Relaxed crystal structures

Cs4RbAu5 (I4/m), relaxed in PBE:
{"group": "I4/m", "cell": {"a": 11.655, "c": 7.367}, "sites": [["Rb", "2a", 0, 0, 0], ["Cs", "8h", 0.2007, 0.4016, 0], ["Au", "2b", 0, 0, 0.5], ["Au", "8h", 0.2936, 0.097, 0]]}

Cs4RbAu5 (P4/m), relaxed in PBE:
{"group": "P4/m", "cell": {"a": 9.691, "c": 4.338}, "sites": [["Rb", "1a", 0, 0, 0], ["Cs", "4j", 0.4019, 0.1981, 0], ["Au", "1d", 0.5, 0.5, 0.5], ["Au", "4k", 0.0982, 0.2893, 0.5]]}

CsRbAu2 (P-62m), relaxed in PBE:
{"group": "P-62m", "cell": {"a": 8.948, "c": 7.946}, "sites": [["Rb", "3f", 0.2932, 0, 0], ["Cs", "3g", 0.6228, 0, 0.5], ["Au", "2e", 0, 0, 0.3156], ["Au", "4h", "1/3", "2/3", 0.1879]]}

CsRbAu2 (P63/mmc), relaxed in PBE:
{"group": "P6_3/mmc", "cell": {"a": 5.289, "c": 15.591}, "sites": [["Cs", "2a", 0, 0, 0], ["Rb", "2c", "1/3", "2/3", 0.25], ["Au", "4f", "1/3", "2/3", 0.6441]]}

Cs4RbPtAu3 (P63/mmc), relaxed in PBE:
{"group": "P6_3/mmc", "cell": {"a": 5.493, "c": 32.982}, "sites": [["Au", "2a", 0, 0, 0], ["Cs", "4f", "1/3", "2/3", 0.0612], ["Au", "4f", "2/3", "1/3", 0.1222], ["Cs", "4e", 0, 0, 0.1794], ["Pt", "2c", "1/3", "2/3", 0.25], ["Rb", "2d", "2/3", "1/3", 0.25]]}

CsRbPt (P63/mmc), relaxed in PBE:
{"group": "P6_3/mmc", "cell": {"a": 5.73, "c": 8.054}, "sites": [["Cs", "2a", 0, 0, 0], ["Pt", "2c", "1/3", "2/3", 0.25], ["Rb", "2d", "2/3", "1/3", 0.25]]}
